Crystal record: SrGa2Po4 (I422)

This crystal was built from SrAl2Po4 (I422; itself a constructed crystal) by replacing Al by Ga.

Method
Our DFT code relaxed the cell in r2SCAN, with our DFT code's soft PAW datasets, plane waves to 600 eV, Gaussian smearing of 0.1 eV. That geometry also served for the hybrid HSE06 (VASP). A copy was also relaxed with PBEsol (our DFT code) and the machine-learned potential PET-MAD-S 1.6.

Computing times, on virtual CPUs of a shared Intel Xeon server
Method | k-points | One run
r2SCAN (our DFT code) | 7×7×7 | 2.4 min on 2 CPUs
PBEsol (our DFT code) | 7×7×7 | 4.3 min on 1 CPU
LAK (VASP) | 7×7×7 | not given
HSE06 (VASP) | 4×4×4 | not given
PET-MAD-S 1.6 | n/a | under 1 s on 1 CPU
One run is the wall time to compute the 7-atom cell from scratch, at fixed geometry with those k-points, plus any analysis of its bands, orbitals and charges, which differs between methods.

Spin-orbit coupling splits the 6p bands of Po by 2 eV or more, so the gaps, masses and densities of states of a method without it are rough. The density of states is a broadened average over interpolated bands, and can be 20% or more from the value at the Fermi level itself.

Structure
data_SrGa2Po4
_symmetry_space_group_name_H-M 'I422'
_symmetry_Int_Tables_number 97
_cell_length_a 8.55
_cell_length_b 8.55
_cell_length_c 6.902
_cell_angle_alpha 90
_cell_angle_beta 90
_cell_angle_gamma 90
loop_
_atom_site_label
_atom_site_fract_x
_atom_site_fract_y
_atom_site_fract_z
Ga1 0 0.5 0
Sr1 0 0 0
Po1 0.3232 0.1768 0.25

Properties
Band gap (eV): r2SCAN gives 0.05, HSE06 gives 0.30, PBEsol gives 0.00
Formation energy (eV/atom): r2SCAN gives −0.659, PBEsol gives −0.499, PET-MAD-S 1.6 gives −0.665
Volume per atom (Å³): r2SCAN gives 36.04, PBEsol gives 33.85, PET-MAD-S 1.6 gives 35.55
Bulk modulus (GPa): PET-MAD-S 1.6 gives 27
Density of states within 0.4 eV of E_F (states/eV per atom): PBEsol gives 0.10

Stability
At 0 K, r2SCAN finds no imaginary vibration at the zone centre.